Relaxed structures from a DFT study of these cases:
- a Ga dangling bond (backed by three As) with added Cl near the interface of Al2O3 on In0.5Ga0.5As(110)
- a Ga dangling bond (backed by three As) near the interface of Al2O3 on In0.5Ga0.5As(110)

They can include metastable forms and reference structures, such as a clean host or a free molecule. Learned potentials proposed many of the starting structures, and made any amorphous part.

A periodic cell (Al60As54ClGa30H3In24O90), relaxed in HSE06:
262
Lattice="11.849 0 0 0 12.4576 0 0.4713 -0.3127 30.4117" pbc="T T T"
As 1.638 4.128 0.173
As 1.655 8.279 0.183
As 7.433 8.262 0.163
As 1.681 0.016 0.314
As 7.879 4.127 0.412
Ga 9.143 1.894 0.611
Ga 2.962 6.193 0.621
Ga 8.977 6.44 0.604
Ga 9.012 10.024 0.71
Ga 2.789 10.341 0.838
As 7.816 12.274 0.84
Ga 2.822 2.133 0.895
H 8.637 12.298 2.116
In 0.269 4.132 2.412
In 6.142 8.24 2.443
In 6.197 4.151 2.474
As 4.532 6.176 2.539
As 10.484 6.201 2.545
In 0.304 8.229 2.455
In 0.228 12.375 2.502
As 10.537 2.034 2.618
As 4.524 2.127 2.642
As 4.473 10.27 2.609
As 10.508 10.259 2.636
In 5.909 12.409 2.693
Ga 9.054 2.027 4.64
As 1.749 4.124 4.603
As 7.71 4.117 4.612
Ga 3.18 6.161 4.636
Ga 9.087 6.197 4.622
As 1.793 8.224 4.613
As 7.68 8.251 4.581
As 1.781 12.405 4.628
As 7.654 -0.049 4.67
Ga 3.122 2.059 4.711
Ga 3.125 10.315 4.693
Ga 9.049 10.322 4.654
In 0.171 -0.043 6.698
As 10.418 2.024 6.712
In 0.16 4.106 6.689
In 6.114 4.101 6.707
As 4.514 6.169 6.71
As 10.416 6.179 6.712
In 0.163 8.249 6.671
In 6.107 8.244 6.688
As 4.518 10.326 6.723
As 10.424 10.336 6.704
In 6.096 -0.041 6.778
As 4.5 2.036 6.766
As 1.75 -0.047 8.786
As 7.69 -0.042 8.84
Ga 3.109 2.039 8.833
Ga 9.06 2.03 8.803
As 1.735 4.107 8.785
As 7.689 4.099 8.8
Ga 3.11 6.18 8.761
Ga 9.056 6.179 8.801
As 1.742 8.258 8.758
As 7.694 8.254 8.772
Ga 3.118 10.331 8.764
Ga 9.055 10.338 8.776
As 4.493 6.171 10.808
In 6.086 8.241 10.847
As 4.514 10.33 10.792
As 10.401 10.337 10.841
In 6.069 -0.027 10.911
In 12.008 -0.043 10.874
As 4.469 2.033 10.914
As 10.407 2.033 10.887
In 6.083 4.096 10.88
In 12.013 4.096 10.892
As 10.418 6.175 10.883
In 12.007 8.263 10.855
As 1.772 -0.08 12.941
Ga 3.135 6.181 12.869
As 1.779 8.265 12.905
Ga 3.181 10.332 12.859
Ga 8.947 10.36 12.853
As 7.616 -0.005 13.01
Ga 3.133 2.009 13.028
Ga 9.01 2.038 12.959
As 1.784 4.1 12.956
As 7.634 4.118 12.993
Ga 9.027 6.182 12.954
As 7.639 8.238 12.95
In 11.873 -0.104 14.894
In 11.976 8.338 14.947
As 10.29 10.297 14.871
As 4.612 10.404 14.859
As 10.472 2.056 14.969
In 12.053 4.111 15.038
As 4.404 6.171 14.979
As 10.453 6.189 15.001
In 6.022 8.223 15.035
In 6.019 4.089 15.092
As 4.468 2.009 15.167
In 6.253 0.011 15.3
Ga 2.638 6.461 16.702
Ga 3.078 10.343 16.739
As 1.646 -0.076 16.932
Ga 8.914 10.277 16.927
As 7.901 3.856 16.962
Ga 8.997 6.047 16.992
Ga 2.814 2.054 17.051
As 1.431 8.518 17.141
As 7.557 8.086 17.179
Ga 9.574 1.794 17.282
As 1.491 4.275 17.321
As 7.809 -0.005 17.436
H 4.056 10.487 17.984
H 7.093 4.013 18.233
O 10.29 9.984 18.309
O 10.813 2.802 18.429
O 3.581 6.621 18.36
O 9.924 5.536 18.846
O 3.38 1.455 18.946
O 10.457 0.478 19.038
Al 11.292 4.427 19.07
O 4.946 4.053 19.181
Al 10.937 11.334 19.235
Al 2.083 0.136 19.31
Al 3.759 5.272 19.445
Al 3.822 7.83 19.611
Al 6.987 8.427 19.646
O 5.124 9.006 19.595
Al 9.684 9.103 19.739
O 7.987 9.862 19.7
O 0.749 11.174 19.744
O 8.704 7.658 19.884
Al 11.162 1.806 19.955
Al 3.991 2.679 20.051
O 6.216 11.576 20.102
Al 8.938 6.021 20.234
O 3.158 11.258 20.241
O 1.1 1.346 20.31
O 2.725 4.075 20.251
Al 4.815 10.603 20.327
O 5.903 2.284 20.445
Al 6.196 3.998 20.44
O 0.655 5.698 20.393
O 2.247 8.35 20.353
Al 1.842 10.093 20.534
O 7.298 5.364 20.56
O 4.463 6.491 20.58
O 10.883 3.585 20.704
O 11.244 8.544 20.661
Al 6.269 0.669 20.832
O 10.016 10.727 20.781
Al 8.027 11.172 20.793
Al 0.73 7.386 20.893
O 8.009 0.49 21.131
O 6.632 7.921 21.432
Al 1.584 4.617 21.487
O 10.694 1.133 21.683
Al 5.883 6.292 21.663
Al 1.825 1.813 21.838
O 3.514 2.199 21.761
O 9.767 5.935 21.838
O 5.375 4.483 21.944
Al 11.156 9.949 21.976
O 5.171 0.428 22.136
O 4.931 10.187 22.096
Al 9.043 1.326 22.225
Al 10.134 4.201 22.183
O 1.168 9.971 22.161
O 7.698 10.437 22.417
O 1.03 3.218 22.503
O 8.744 3.058 22.554
Al 6.371 9.237 22.578
O 2.549 5.419 22.724
O 0.504 7.057 22.689
Al 10.567 7.144 22.992
Al 11.501 0.41 23.085
O 1.437 0.609 23.098
Al 4.771 1.97 23.102
O 10.405 8.879 23.178
O 5.155 6.527 23.254
O 11.033 11.239 23.305
Al 4.692 11.592 23.262
Al 4.209 5.003 23.351
O 8.873 0.383 23.709
O 11.016 4.443 23.663
Al 1.96 9.672 23.724
O 2.829 8.155 23.809
Al 1.885 6.606 23.92
O 6.416 1.973 23.951
Al 7.659 3.232 24.046
Al 7.908 11.342 23.966
O 4.275 3.426 24.151
O 6.016 8.725 24.221
O 3.276 10.789 24.154
O 6.211 11.663 24.19
O 4.042 0.745 24.256
O 11.053 1.553 24.333
Al 12.101 3.041 24.251
Al 4.431 7.602 24.437
O 7.289 4.819 24.47
O 10.016 6.75 24.616
Al 10.705 10.028 24.598
Al 2.322 0.924 24.656
O 0.681 9.685 24.911
O 3.453 6.046 24.953
O 8.845 10.235 24.957
O 1.767 2.486 25.114
Al 9.439 1.193 25.244
Al 11.088 5.362 25.239
Al 5.981 0.6 25.326
O 0.781 6.376 25.338
O 8.767 2.825 25.369
O 11.773 3.828 25.837
Al 4.448 3.33 25.913
Al 6.491 8.472 25.918
Al 3.323 11.119 25.927
O 2.067 -0.106 26.039
O 7.725 0.36 25.97
Al 6.964 5.222 26.1
O 7.445 6.971 26.123
Al 9.207 7.051 26.171
O 4.807 7.979 26.206
O 5.295 4.854 26.346
O 4.94 11.546 26.329
O 10.757 10.321 26.374
O 5.231 1.84 26.454
Al 3.792 5.701 26.744
Al 1.375 3.45 26.779
O 3.047 4.033 26.816
O 10.099 5.664 26.763
O 2.533 9.782 26.787
Al 0.651 9.939 26.755
Al 8.963 10.091 26.781
O 10.048 1.343 26.892
O 7.098 9.797 26.903
Al 1.114 6.758 27.079
Al 8.954 3.016 27.152
O 9.412 8.375 27.295
O 7.659 4.275 27.447
O 2.801 7.037 27.401
O 12.134 8.259 27.544
Al 3.677 8.601 27.512
Al 7.944 0.314 27.739
Al 5.753 10.741 27.688
Al 1.781 0.323 27.831
O 0.945 1.952 27.76
O 0.749 5.188 27.81
O 0.525 11.445 27.947
O 9.069 11.425 28.006
Al 5.006 1.168 28.158
Al 11.097 1.857 28.195
O 3.424 0.538 28.259
O 8.007 1.97 28.27
O 10.347 3.474 28.301
Al 10.907 5.148 28.268
O 6.316 -0.16 28.35
O 4.714 9.6 28.448
Al 10.668 8.224 28.596
Al 10.745 11.464 28.752
Al 6.946 3.304 28.881
O 5.433 2.539 29.111
Cl 4.933 5.877 29.088
O 10.562 6.553 29.307
O 10.728 0.704 29.472
O 10.626 9.791 29.47

A periodic cell (Al60As54Ga30H4In24O90), relaxed in r2SCAN:
262
Lattice="11.849 0 0 0 12.4576 0 0.4713 -0.3127 30.4117" pbc="T T T"
As 1.629 4.132 0.16
As 7.419 8.248 0.167
As 1.664 8.251 0.161
As 1.666 0.003 0.308
Ga 3.095 6.171 0.446
As 7.881 4.135 0.456
Ga 9.136 1.889 0.648
Ga 8.975 6.446 0.631
Ga 8.981 10.026 0.724
Ga 2.76 10.315 0.816
As 7.779 12.276 0.814
Ga 2.772 2.135 0.89
H 8.578 12.296 2.1
In 0.274 4.13 2.396
In 0.317 8.219 2.424
In 6.102 8.206 2.449
In 6.157 4.162 2.502
As 4.471 6.163 2.531
In 0.2 12.358 2.497
As 10.528 2.033 2.643
As 4.491 2.119 2.627
As 10.482 6.199 2.558
As 10.486 10.237 2.641
As 4.444 10.256 2.594
In 5.879 12.399 2.697
As 1.739 4.116 4.604
As 7.701 4.107 4.623
Ga 3.168 6.153 4.632
Ga 9.073 6.189 4.628
As 1.781 8.216 4.607
As 7.666 8.24 4.577
As 1.77 12.394 4.619
Ga 9.035 2.016 4.653
Ga 3.106 2.051 4.703
Ga 3.111 10.304 4.684
Ga 9.031 10.309 4.656
As 7.639 12.397 4.67
In 0.16 -0.054 6.691
As 10.399 2.013 6.722
In 0.147 4.095 6.686
In 6.1 4.093 6.717
As 4.493 6.158 6.713
As 10.4 6.17 6.717
In 0.151 8.24 6.665
In 6.092 8.231 6.685
As 4.498 10.316 6.719
As 10.406 10.326 6.705
In 6.08 -0.051 6.779
As 4.481 2.026 6.763
As 1.743 -0.055 8.782
As 7.681 -0.052 8.841
Ga 3.097 2.032 8.83
Ga 9.047 2.021 8.813
As 1.726 4.098 8.786
As 7.68 4.09 8.812
Ga 3.099 6.171 8.762
Ga 9.044 6.17 8.804
As 1.734 8.249 8.756
As 7.687 8.245 8.77
Ga 3.106 10.321 8.76
Ga 9.044 10.329 8.774
As 4.478 6.161 10.81
In 6.077 8.231 10.843
As 4.5 10.32 10.789
As 10.387 10.329 10.839
In 6.058 -0.036 10.91
In 11.997 -0.05 10.869
As 4.456 2.026 10.913
As 10.389 2.025 10.9
In 6.076 4.088 10.897
In 12.002 4.087 10.893
As 10.402 6.167 10.888
In 11.998 8.253 10.855
Ga 8.937 10.355 12.846
As 1.776 -0.086 12.932
Ga 3.128 6.17 12.868
As 7.635 8.233 12.948
As 1.775 8.255 12.908
Ga 3.173 10.322 12.853
As 7.609 -0.011 13.013
Ga 3.128 2.006 13.025
Ga 9.001 2.032 12.976
As 1.778 4.092 12.959
As 7.628 4.112 13.018
Ga 9.018 6.175 12.959
In 11.871 -0.109 14.876
In 11.965 8.333 14.949
As 10.278 10.294 14.86
As 4.588 10.402 14.862
As 10.461 2.045 14.992
In 12.048 4.1 15.044
As 4.395 6.169 14.978
As 10.444 6.179 15.003
In 6.011 8.224 15.028
In 6.017 4.087 15.13
As 4.459 2.006 15.17
In 6.242 0.003 15.301
Ga 2.632 6.476 16.688
Ga 3.058 10.357 16.744
As 1.622 -0.064 16.942
Ga 8.904 10.273 16.908
Ga 2.807 2.06 17.045
As 7.922 3.828 16.995
Ga 8.996 6.031 16.992
As 7.555 8.071 17.168
As 1.419 8.524 17.15
Ga 9.612 1.75 17.326
As 1.504 4.29 17.322
As 7.801 -0.021 17.438
H 4.042 10.508 17.978
H 7.148 4.002 18.29
O 3.583 6.637 18.343
O 10.296 9.998 18.287
O 10.851 2.821 18.44
O 9.94 5.549 18.849
O 10.459 0.505 19.02
O 3.388 1.454 18.956
Al 11.318 4.451 19.079
O 4.945 4.061 19.163
Al 10.943 11.352 19.207
Al 2.091 0.147 19.312
Al 3.753 5.277 19.418
Al 3.827 7.838 19.602
Al 6.994 8.438 19.622
O 5.128 9.017 19.584
Al 9.692 9.115 19.719
O 7.993 9.875 19.683
O 0.749 11.188 19.741
O 8.715 7.671 19.877
Al 11.173 1.827 19.968
Al 4 2.688 20.052
O 6.221 11.585 20.101
O 2.726 4.077 20.243
Al 8.947 6.034 20.228
O 3.161 11.272 20.247
O 1.109 1.354 20.322
Al 4.818 10.611 20.319
O 5.905 2.289 20.43
Al 6.211 4.002 20.407
O 0.648 5.7 20.383
O 2.253 8.357 20.355
Al 1.844 10.103 20.53
O 7.304 5.379 20.551
O 4.465 6.491 20.566
O 11.253 8.562 20.644
O 10.888 3.603 20.721
Al 6.27 0.678 20.831
O 10.022 10.753 20.761
Al 8.043 11.191 20.772
Al 0.73 7.394 20.877
O 8.014 0.511 21.126
O 6.643 7.931 21.411
Al 1.582 4.613 21.479
Al 5.897 6.3 21.636
O 10.691 1.139 21.68
O 3.527 2.229 21.783
O 9.758 5.952 21.847
Al 1.842 1.813 21.851
O 5.388 4.479 21.927
Al 11.154 9.967 21.962
O 5.175 0.44 22.141
O 4.94 10.191 22.091
Al 9.039 1.344 22.233
Al 10.131 4.218 22.195
O 1.166 9.989 22.156
O 7.717 10.451 22.4
O 1.033 3.217 22.508
O 8.739 3.081 22.575
Al 6.393 9.249 22.555
O 2.555 5.423 22.705
O 0.502 7.066 22.682
Al 10.562 7.154 22.997
Al 11.506 0.415 23.082
O 1.447 0.599 23.103
Al 4.783 1.983 23.124
O 5.172 6.539 23.229
O 10.399 8.889 23.159
Al 4.229 5.005 23.317
O 11.027 11.246 23.303
Al 4.703 11.597 23.261
O 8.874 0.393 23.714
O 11.025 4.47 23.671
Al 1.967 9.687 23.713
O 2.841 8.169 23.777
Al 1.883 6.623 23.891
O 6.431 1.963 23.96
Al 7.92 11.342 23.958
Al 7.649 3.243 24.071
O 4.322 3.462 24.193
O 6.044 8.738 24.203
O 3.289 10.794 24.158
O 6.222 11.661 24.193
O 4.051 0.758 24.274
O 11.054 1.564 24.328
Al 12.102 3.051 24.251
Al 4.456 7.639 24.395
O 7.187 4.801 24.533
O 10.032 6.771 24.636
Al 10.706 10.025 24.59
Al 2.326 0.915 24.671
O 3.465 6.063 24.896
O 0.689 9.679 24.903
O 8.841 10.223 24.956
O 1.763 2.48 25.112
Al 5.999 0.593 25.34
Al 9.449 1.199 25.254
Al 11.109 5.379 25.26
O 8.779 2.843 25.378
O 0.822 6.386 25.357
O 11.773 3.831 25.844
Al 6.503 8.497 25.91
Al 3.337 11.114 25.934
O 7.743 0.363 25.987
Al 4.498 3.343 25.961
O 2.077 -0.115 26.057
O 7.452 6.989 26.145
Al 6.948 5.248 26.168
Al 9.22 7.063 26.198
O 4.807 8.008 26.179
O 4.955 11.544 26.34
O 10.765 10.322 26.361
O 5.274 1.85 26.473
O 5.274 4.915 26.524
Al 3.706 5.691 26.609
Al 1.371 3.421 26.777
O 3.034 4.029 26.785
O 10.113 5.67 26.784
O 2.542 9.767 26.785
Al 0.655 9.944 26.753
Al 8.978 10.096 26.789
O 10.071 1.356 26.899
O 7.111 9.81 26.912
Al 1.139 6.767 27.12
Al 8.98 3.029 27.162
O 9.431 8.385 27.322
O 7.678 4.288 27.482
O 2.863 6.991 27.452
Al 3.692 8.602 27.514
O 12.153 8.267 27.554
Al 5.768 10.748 27.709
Al 7.966 0.313 27.758
O 0.954 1.939 27.766
O 0.762 5.194 27.822
Al 1.795 0.312 27.866
O 0.53 11.432 27.956
O 9.093 11.425 28.019
Al 5.03 1.192 28.186
Al 11.109 1.855 28.224
O 3.448 0.557 28.257
O 8.037 1.97 28.282
O 10.365 3.478 28.32
Al 10.923 5.153 28.3
O 6.329 -0.148 28.369
O 4.738 9.584 28.456
Al 10.69 8.229 28.628
Al 10.762 11.463 28.793
Al 6.997 3.292 28.92
O 5.446 2.597 29.1
O 10.578 6.56 29.332
O 10.74 0.701 29.497
O 10.635 9.792 29.5
H 4.598 5.853 29.64
